Relaxed structures from a DFT study of Ru on Mo's site at the 1/2⟨111⟩ 71° mixed dislocation in Mo (Im-3m)

They can include metastable forms and reference structures, such as a clean host or a free molecule. Learned potentials proposed many of the starting structures, and made any amorphous part.

The defect in the dipole's cell (Mo608Ru), relaxed in PBEsol with the first 420 atoms held:
609
Lattice="37.2058 0 -0.4518 1.2365 31.0146 0.4354 0 0 8.1315" pbc="T T T"
Mo 25.064 1.937 -0.149
Mo 32.927 1.933 -0.083
Mo 28.993 4.07 -0.117
Mo 36.82 4.25 -0.085
Mo 21.181 4.267 -0.144
Mo 25.13 6.333 -0.12
Mo 32.86 6.316 -0.112
Mo 17.371 6.608 -0.111
Mo 28.992 8.49 -0.117
Mo 36.648 8.634 -0.127
Mo 21.357 8.67 -0.1
Mo 32.789 10.741 -0.128
Mo 25.204 10.775 -0.101
Mo 21.506 13.174 -0.055
Mo 13.905 9.036 0.001
Mo 17.725 11.089 -0.047
Mo 14.124 13.567 0.037
Mo 17.855 15.637 0.018
Mo 10.41 11.468 0.111
Mo 10.399 15.875 0.106
Mo 6.924 9.01 0.228
Mo 6.688 13.537 0.182
Mo 22.271 30.952 0.219
Mo 3.434 6.584 0.337
Mo 3.089 11.046 0.273
Mo 3.693 2.279 0.429
Mo 7.634 4.643 0.438
Mo 38.205 30.953 0.424
Mo 7.77 0.3 0.521
Mo 15.705 0.194 0.643
Mo 11.747 2.535 0.604
Mo 19.779 2.158 0.719
Mo 15.888 4.507 0.737
Mo 11.963 6.821 0.708
Mo 27.685 1.873 0.775
Mo 35.569 2.031 0.842
Mo 31.592 4.093 0.797
Mo 23.794 4.17 0.767
Mo 27.705 6.286 0.785
Mo 35.445 6.386 0.794
Mo 19.969 6.503 0.786
Mo 31.546 8.502 0.784
Mo 23.896 8.584 0.795
Mo 16.336 8.886 0.841
Mo 27.727 10.72 0.792
Mo 35.31 10.815 0.764
Mo 20.198 10.967 0.831
Mo 23.987 13.062 0.827
Mo 16.582 13.432 0.902
Mo 20.321 15.509 0.894
Mo 5.072 28.987 0.946
Mo 9.275 9.206 1.041
Mo 12.848 11.391 0.952
Mo 9.16 13.642 1.036
Mo 12.898 15.846 0.98
Mo 16.654 17.957 0.961
Mo 9.136 18.08 1.014
Mo 20.443 20.052 0.958
Mo 5.331 20.204 1.024
Mo 12.914 20.298 0.997
Mo 16.745 22.435 0.993
Mo 9.094 22.517 1.004
Mo 20.672 24.516 1.003
Mo 5.196 24.632 0.994
Mo 12.935 24.733 1.003
Mo 16.847 26.849 1.021
Mo 9.049 26.926 0.991
Mo 12.955 29.146 1.013
Mo 5.542 11.198 1.137
Mo 5.418 15.718 1.07
Mo 20.862 28.861 1.069
Mo 24.936 30.825 1.146
Mo 6.079 6.699 1.244
Mo 1.978 8.735 1.219
Mo 1.771 13.242 1.159
Mo 2.253 4.361 1.279
Mo 2.436 0.066 1.365
Mo 6.379 2.417 1.367
Mo 10.411 0.344 1.469
Mo 10.405 4.759 1.465
Mo 18.37 0.067 1.57
Mo 22.428 2.039 1.639
Mo 14.434 2.425 1.569
Mo 30.302 1.872 1.702
Mo 26.396 4.1 1.68
Mo 34.199 4.157 1.712
Mo 18.549 4.379 1.656
Mo 30.28 6.28 1.691
Mo 22.553 6.41 1.687
Mo 14.726 6.717 1.691
Mo 26.442 8.519 1.693
Mo 34.1 8.553 1.686
Mo 18.83 8.77 1.719
Mo 30.258 10.707 1.687
Mo 22.694 10.862 1.719
Mo 15.277 11.234 1.798
Mo 19.039 13.299 1.776
Mo 19.135 17.845 1.843
Mo 11.562 9.219 1.891
Mo 11.65 13.653 1.893
Mo 7.902 15.827 1.942
Mo 15.384 15.757 1.855
Mo 11.649 18.09 1.903
Mo 15.437 20.244 1.889
Mo 7.852 20.278 1.916
Mo 19.283 22.349 1.888
Mo 11.648 22.529 1.905
Mo 7.78 24.703 1.9
Mo 15.511 24.686 1.909
Mo 3.821 26.769 1.873
Mo 19.46 26.752 1.932
Mo 11.648 26.949 1.905
Mo 7.714 29.086 1.871
Mo 15.577 29.082 1.937
Mo 7.973 11.368 1.982
Mo 4.231 13.387 2.03
Mo 0.83 6.478 2.149
Mo 4.482 8.855 2.097
Mo 0.609 10.919 2.105
Mo 1.02 2.149 2.216
Mo 4.919 4.491 2.198
Mo 8.834 6.815 2.218
Mo 5.109 0.192 2.293
Mo 9.07 2.532 2.331
Mo 13.05 0.301 2.416
Mo 17.114 2.289 2.507
Mo 13.177 4.653 2.495
Mo 25.064 1.937 2.562
Mo 32.927 1.933 2.628
Mo 28.993 4.07 2.593
Mo 36.82 4.25 2.625
Mo 21.181 4.267 2.567
Mo 25.13 6.333 2.59
Mo 32.86 6.316 2.599
Mo 17.371 6.608 2.6
Mo 28.992 8.49 2.594
Mo 36.648 8.634 2.584
Mo 21.357 8.67 2.61
Mo 32.789 10.741 2.583
Mo 25.204 10.775 2.61
Mo 13.905 9.036 2.712
Mo 17.725 11.089 2.663
Mo 21.506 13.174 2.656
Mo 14.124 13.567 2.748
Mo 17.855 15.637 2.729
Mo 2.414 28.87 2.735
Mo 10.41 11.467 2.822
Mo 10.399 15.875 2.816
Mo 6.629 18.014 2.839
Mo 14.158 18.044 2.789
Mo 17.947 20.157 2.78
Mo 10.383 20.311 2.812
Mo 6.541 22.465 2.813
Mo 14.199 22.5 2.805
Mo 18.088 24.609 2.811
Mo 10.36 24.739 2.807
Mo 6.441 26.862 2.786
Mo 14.244 26.919 2.819
Mo 10.339 29.147 2.796
Mo 6.924 9.01 2.939
Mo 6.688 13.537 2.893
Mo 18.212 28.98 2.86
Mo 22.271 30.952 2.93
Mo 3.434 6.584 3.047
Mo 3.089 11.046 2.983
Mo 3.693 2.279 3.139
Mo 7.634 4.643 3.148
Mo 38.205 30.953 3.135
Mo 7.77 0.3 3.232
Mo 11.747 2.535 3.315
Mo 15.705 0.194 3.353
Mo 19.779 2.158 3.43
Mo 15.888 4.507 3.448
Mo 11.963 6.821 3.419
Mo 27.685 1.873 3.485
Mo 31.592 4.093 3.508
Mo 23.794 4.17 3.477
Mo 27.705 6.286 3.495
Mo 35.445 6.386 3.505
Mo 19.969 6.503 3.497
Mo 31.546 8.502 3.495
Mo 23.896 8.584 3.505
Mo 27.727 10.72 3.502
Mo 35.31 10.815 3.475
Mo 20.198 10.967 3.542
Mo 23.987 13.062 3.537
Mo 35.569 2.031 3.553
Mo 16.336 8.886 3.552
Mo 16.582 13.432 3.612
Mo 20.321 15.509 3.605
Mo 12.848 11.391 3.662
Mo 9.16 13.642 3.746
Mo 12.898 15.846 3.691
Mo 16.654 17.957 3.672
Mo 9.136 18.08 3.725
Mo 20.443 20.052 3.668
Mo 5.331 20.204 3.735
Mo 12.914 20.298 3.707
Mo 16.745 22.435 3.704
Mo 9.094 22.517 3.714
Mo 20.672 24.516 3.713
Mo 5.196 24.632 3.704
Mo 12.935 24.733 3.714
Mo 16.847 26.849 3.732
Mo 9.049 26.926 3.701
Mo 5.072 28.987 3.657
Mo 12.955 29.146 3.724
Mo 9.274 9.205 3.752
Mo 5.542 11.198 3.848
Mo 5.418 15.718 3.78
Mo 20.862 28.861 3.78
Mo 1.978 8.735 3.929
Mo 1.771 13.242 3.869
Mo 24.936 30.825 3.857
Mo 2.253 4.361 3.99
Mo 6.079 6.699 3.954
Mo 2.436 0.066 4.075
Mo 6.379 2.417 4.078
Mo 10.411 0.344 4.179
Mo 10.405 4.759 4.176
Mo 18.37 0.067 4.28
Mo 22.428 2.039 4.349
Mo 14.434 2.425 4.279
Mo 30.302 1.872 4.413
Mo 26.396 4.1 4.39
Mo 34.199 4.157 4.423
Mo 18.549 4.379 4.367
Mo 30.28 6.28 4.402
Mo 22.553 6.41 4.398
Mo 14.726 6.717 4.402
Mo 26.442 8.519 4.404
Mo 34.1 8.553 4.396
Mo 18.83 8.77 4.429
Mo 30.258 10.707 4.397
Mo 22.694 10.862 4.429
Mo 15.277 11.234 4.509
Mo 19.039 13.299 4.487
Mo 11.562 9.219 4.602
Mo 11.65 13.653 4.603
Mo 15.384 15.757 4.565
Mo 19.135 17.845 4.553
Mo 11.649 18.09 4.613
Mo 15.437 20.244 4.6
Mo 7.852 20.278 4.627
Mo 19.283 22.349 4.599
Mo 11.648 22.529 4.616
Mo 7.78 24.703 4.61
Mo 15.511 24.686 4.619
Mo 3.821 26.769 4.584
Mo 19.46 26.752 4.642
Mo 11.648 26.949 4.616
Mo 7.714 29.086 4.581
Mo 15.577 29.082 4.647
Mo 7.973 11.368 4.693
Mo 4.231 13.387 4.741
Mo 7.902 15.827 4.653
Mo 4.482 8.855 4.808
Mo 0.609 10.919 4.816
Mo 1.02 2.149 4.926
Mo 4.919 4.491 4.909
Mo 0.83 6.478 4.86
Mo 8.834 6.815 4.928
Mo 5.109 0.192 5.004
Mo 9.07 2.532 5.041
Mo 13.05 0.301 5.126
Mo 17.114 2.289 5.218
Mo 13.177 4.653 5.205
Mo 25.064 1.937 5.272
Mo 32.927 1.933 5.338
Mo 28.993 4.07 5.304
Mo 36.82 4.25 5.336
Mo 21.181 4.267 5.277
Mo 25.13 6.333 5.301
Mo 32.86 6.316 5.309
Mo 17.371 6.608 5.31
Mo 28.992 8.49 5.304
Mo 36.648 8.634 5.294
Mo 21.357 8.67 5.321
Mo 32.788 10.741 5.293
Mo 25.204 10.775 5.32
Mo 13.905 9.036 5.422
Mo 17.725 11.089 5.374
Mo 21.506 13.174 5.366
Mo 17.855 15.637 5.439
Mo 2.414 28.87 5.445
Mo 10.41 11.467 5.532
Mo 14.124 13.567 5.459
Mo 10.399 15.875 5.527
Mo 14.158 18.044 5.5
Mo 17.947 20.157 5.49
Mo 10.383 20.311 5.522
Mo 6.541 22.465 5.524
Mo 14.199 22.5 5.516
Mo 18.088 24.609 5.522
Mo 10.36 24.739 5.518
Mo 6.441 26.862 5.497
Mo 14.244 26.919 5.529
Mo 10.339 29.147 5.507
Mo 6.924 9.01 5.649
Mo 6.688 13.537 5.603
Mo 6.629 18.014 5.55
Mo 18.212 28.98 5.57
Mo 22.271 30.952 5.64
Mo 3.089 11.046 5.694
Mo 3.693 2.279 5.85
Mo 3.434 6.584 5.758
Mo 38.205 30.953 5.845
Mo 7.77 0.3 5.942
Mo 7.634 4.642 5.859
Mo 11.747 2.535 6.025
Mo 15.705 0.194 6.064
Mo 19.779 2.158 6.14
Mo 11.963 6.821 6.129
Mo 27.685 1.873 6.196
Mo 31.592 4.093 6.218
Mo 23.794 4.17 6.188
Mo 15.888 4.507 6.158
Mo 27.705 6.286 6.206
Mo 35.445 6.386 6.215
Mo 19.969 6.503 6.207
Mo 31.546 8.502 6.205
Mo 23.896 8.584 6.216
Mo 27.727 10.72 6.213
Mo 35.31 10.815 6.185
Mo 23.987 13.062 6.248
Mo 35.569 2.031 6.263
Mo 16.336 8.886 6.262
Mo 20.198 10.967 6.252
Mo 16.582 13.432 6.323
Mo 20.321 15.509 6.315
Mo 12.848 11.39 6.373
Mo 12.898 15.846 6.401
Mo 16.654 17.957 6.382
Mo 9.136 18.08 6.435
Mo 20.443 20.052 6.379
Mo 5.331 20.204 6.445
Mo 12.914 20.298 6.418
Mo 16.745 22.435 6.415
Mo 9.094 22.517 6.425
Mo 20.672 24.516 6.424
Mo 5.196 24.632 6.415
Mo 12.935 24.733 6.424
Mo 16.847 26.849 6.442
Mo 9.049 26.926 6.412
Mo 5.072 28.987 6.367
Mo 12.955 29.146 6.434
Mo 9.274 9.206 6.463
Mo 9.16 13.642 6.457
Mo 5.418 15.718 6.491
Mo 20.862 28.861 6.49
Mo 1.978 8.735 6.64
Mo 5.542 11.198 6.558
Mo 1.771 13.242 6.58
Mo 24.936 30.826 6.567
Mo 2.253 4.361 6.7
Mo 6.079 6.699 6.665
Mo 2.436 0.066 6.786
Mo 6.379 2.417 6.789
Mo 10.411 0.344 6.89
Mo 10.405 4.758 6.887
Mo 18.37 0.067 6.991
Mo 14.434 2.425 6.99
Mo 30.302 1.872 7.124
Mo 22.428 2.039 7.06
Mo 26.396 4.1 7.101
Mo 34.199 4.157 7.134
Mo 18.549 4.379 7.078
Mo 30.28 6.28 7.113
Mo 22.553 6.41 7.109
Mo 14.726 6.717 7.113
Mo 26.442 8.519 7.115
Mo 34.1 8.553 7.107
Mo 18.83 8.77 7.14
Mo 30.258 10.707 7.108
Mo 22.694 10.862 7.14
Mo 15.277 11.234 7.22
Mo 19.039 13.299 7.198
Mo 11.562 9.219 7.313
Mo 11.65 13.653 7.314
Mo 15.384 15.757 7.276
Mo 19.135 17.845 7.264
Mo 11.649 18.09 7.324
Mo 15.437 20.244 7.311
Mo 7.852 20.278 7.338
Mo 19.283 22.349 7.31
Mo 11.648 22.529 7.327
Mo 7.78 24.703 7.321
Mo 15.511 24.686 7.33
Mo 3.821 26.769 7.295
Mo 11.648 26.949 7.327
Mo 7.714 29.086 7.292
Mo 7.973 11.368 7.404
Mo 7.902 15.827 7.364
Mo 19.46 26.752 7.353
Mo 15.577 29.082 7.358
Mo 4.482 8.855 7.519
Mo 0.609 10.919 7.527
Mo 4.231 13.387 7.452
Mo 1.02 2.149 7.637
Mo 4.919 4.491 7.62
Mo 0.83 6.478 7.571
Mo 8.834 6.815 7.639
Mo 5.109 0.192 7.715
Mo 13.05 0.301 7.837
Mo 9.07 2.532 7.752
Mo 17.114 2.289 7.929
Mo 13.177 4.653 7.916
Mo 14.158 18.044 8.211
Mo 17.947 20.157 8.201
Mo 10.383 20.311 8.233
Mo 6.541 22.465 8.235
Mo 14.199 22.5 8.227
Mo 18.088 24.609 8.233
Mo 10.36 24.739 8.229
Mo 6.441 26.862 8.208
Mo 14.244 26.919 8.24
Mo 2.414 28.87 8.156
Mo 10.339 29.147 8.218
Mo 6.629 18.014 8.261
Mo 18.212 28.98 8.281
Mo 36.503 13.11 -0.169
Mo 32.738 15.19 -0.151
Mo 28.991 12.931 -0.113
Mo 25.259 15.268 -0.064
Mo 28.994 17.373 -0.097
Mo 21.605 17.722 0.013
Mo 25.376 19.796 -0.005
Mo 21.816 22.249 0.07
Mo 25.901 24.307 0.092
Mo 22.09 26.64 0.132
Mo 2.951 15.58 0.201
Mo 26.203 28.598 0.215
Mo 30.215 26.253 0.306
Mo 30.231 30.674 0.316
Mo 34.254 28.593 0.416
Mo 34.541 24.304 0.547
Mo 35.224 15.296 0.723
Mo 35.102 19.817 0.661
Mo 31.504 12.939 0.776
Mo 27.743 15.177 0.811
Mo 31.483 17.377 0.759
Mo 27.813 19.651 0.841
Ru 31.416 21.749 0.76
Mo 24.065 17.593 0.889
Mo 24.315 22.136 0.949
Mo 1.459 22.285 1.025
Mo 24.746 26.516 1.048
Mo 1.178 26.656 0.961
Mo 1.667 17.775 1.085
Mo 28.62 24.208 1.063
Mo 28.89 28.485 1.177
Mo 32.979 26.344 1.33
Mo 32.87 30.714 1.263
Mo 36.943 28.735 1.358
Mo 37.555 19.971 1.521
Mo 37.202 24.435 1.454
Mo 37.692 15.436 1.591
Mo 33.955 17.479 1.611
Mo 33.741 22.009 1.587
Mo 26.483 12.978 1.711
Mo 34.011 13.004 1.661
Mo 30.241 15.146 1.687
Mo 30.238 19.543 1.696
Mo 22.788 15.384 1.772
Mo 26.523 17.463 1.754
Mo 22.922 19.933 1.838
Mo 26.76 21.994 1.791
Mo 3.992 22.385 1.917
Mo 23.267 24.411 1.899
Mo 4.139 17.908 1.96
Mo 27.45 26.374 1.996
Mo 23.524 28.732 1.991
Mo 27.591 30.719 2.08
Mo 31.755 24.144 2.227
Mo 31.564 28.477 2.157
Mo 35.529 30.822 2.204
Mo 35.709 26.518 2.297
Mo 36.167 22.161 2.413
Mo 36.503 13.11 2.542
Mo 36.413 17.629 2.474
Mo 32.674 19.65 2.515
Mo 28.991 12.931 2.598
Mo 32.739 15.191 2.56
Mo 25.258 15.267 2.647
Mo 28.989 17.364 2.616
Mo 29.125 21.812 2.588
Mo 21.605 17.722 2.724
Mo 25.376 19.794 2.704
Mo 2.828 20.1 2.849
Mo 21.814 22.249 2.781
Mo 25.903 24.305 2.806
Mo 2.604 24.542 2.804
Mo 22.09 26.64 2.842
Mo 2.951 15.58 2.912
Mo 26.204 28.597 2.927
Mo 30.221 26.249 3.012
Mo 30.231 30.673 3.026
Mo 34.251 28.589 3.124
Mo 34.546 24.319 3.257
Mo 35.223 15.298 3.432
Mo 35.104 19.815 3.369
Mo 31.504 12.939 3.486
Mo 27.743 15.179 3.522
Mo 31.482 17.376 3.469
Mo 31.394 21.793 3.472
Mo 24.066 17.593 3.6
Mo 27.807 19.643 3.552
Mo 24.313 22.136 3.661
Mo 1.455 22.285 3.736
Mo 1.178 26.655 3.672
Mo 1.666 17.776 3.795
Mo 28.653 24.191 3.767
Mo 24.746 26.515 3.759
Mo 28.89 28.485 3.886
Mo 32.982 26.355 4.04
Mo 32.869 30.715 3.974
Mo 36.943 28.735 4.068
Mo 37.554 19.972 4.232
Mo 37.201 24.434 4.166
Mo 37.692 15.436 4.301
Mo 33.953 17.482 4.321
Mo 33.723 21.996 4.29
Mo 26.483 12.978 4.422
Mo 34.01 13.005 4.372
Mo 30.24 15.146 4.399
Mo 30.243 19.559 4.399
Mo 22.788 15.385 4.482
Mo 26.523 17.462 4.468
Mo 22.923 19.933 4.548
Mo 26.759 21.994 4.497
Mo 3.993 22.385 4.627
Mo 23.267 24.411 4.61
Mo 4.139 17.908 4.671
Mo 27.457 26.369 4.704
Mo 23.525 28.732 4.701
Mo 27.591 30.719 4.791
Mo 31.565 28.479 4.87
Mo 35.528 30.821 4.915
Mo 31.767 24.2 4.954
Mo 35.71 26.519 5.009
Mo 36.154 22.161 5.127
Mo 36.413 17.627 5.183
Mo 32.675 19.644 5.238
Mo 28.991 12.931 5.308
Mo 36.503 13.109 5.252
Mo 32.739 15.189 5.269
Mo 28.996 17.377 5.327
Mo 29.109 21.805 5.316
Mo 25.258 15.267 5.357
Mo 21.606 17.722 5.434
Mo 25.376 19.798 5.416
Mo 21.813 22.249 5.491
Mo 25.908 24.303 5.516
Mo 2.603 24.542 5.515
Mo 2.951 15.581 5.622
Mo 2.827 20.1 5.559
Mo 22.091 26.64 5.553
Mo 26.204 28.598 5.636
Mo 30.218 26.263 5.722
Mo 30.231 30.673 5.737
Mo 34.252 28.589 5.835
Mo 34.542 24.311 5.968
Mo 35.223 15.299 6.143
Mo 35.103 19.815 6.081
Mo 31.504 12.939 6.197
Mo 27.743 15.178 6.233
Mo 31.483 17.38 6.183
Mo 31.388 21.816 6.181
Mo 24.065 17.593 6.311
Mo 27.808 19.65 6.27
Mo 24.32 22.138 6.371
Mo 1.458 22.285 6.446
Mo 1.178 26.656 6.383
Mo 1.666 17.775 6.506
Mo 28.661 24.198 6.477
Mo 24.748 26.516 6.468
Mo 28.89 28.485 6.597
Mo 32.871 30.715 6.684
Mo 32.991 26.359 6.76
Mo 36.943 28.735 6.779
Mo 37.554 19.971 6.942
Mo 37.198 24.434 6.876
Mo 37.692 15.435 7.011
Mo 33.962 17.467 7.031
Mo 33.712 21.995 7.021
Mo 26.483 12.977 7.132
Mo 34.011 13.003 7.083
Mo 30.241 15.147 7.107
Mo 30.242 19.565 7.118
Mo 22.787 15.384 7.192
Mo 26.523 17.464 7.177
Mo 26.769 21.998 7.218
Mo 22.923 19.934 7.258
Mo 3.993 22.385 7.338
Mo 23.267 24.411 7.32
Mo 4.139 17.908 7.381
Mo 27.453 26.375 7.413
Mo 23.524 28.733 7.411
Mo 27.591 30.719 7.501
Mo 31.566 28.48 7.58
Mo 35.529 30.821 7.625
Mo 31.704 24.189 7.657
Mo 35.709 26.518 7.72
Mo 36.162 22.16 7.833
Mo 36.413 17.629 7.895
Mo 32.68 19.642 7.94
Mo 29.132 21.854 8.041
Mo 2.602 24.542 8.225
Mo 2.827 20.1 8.269
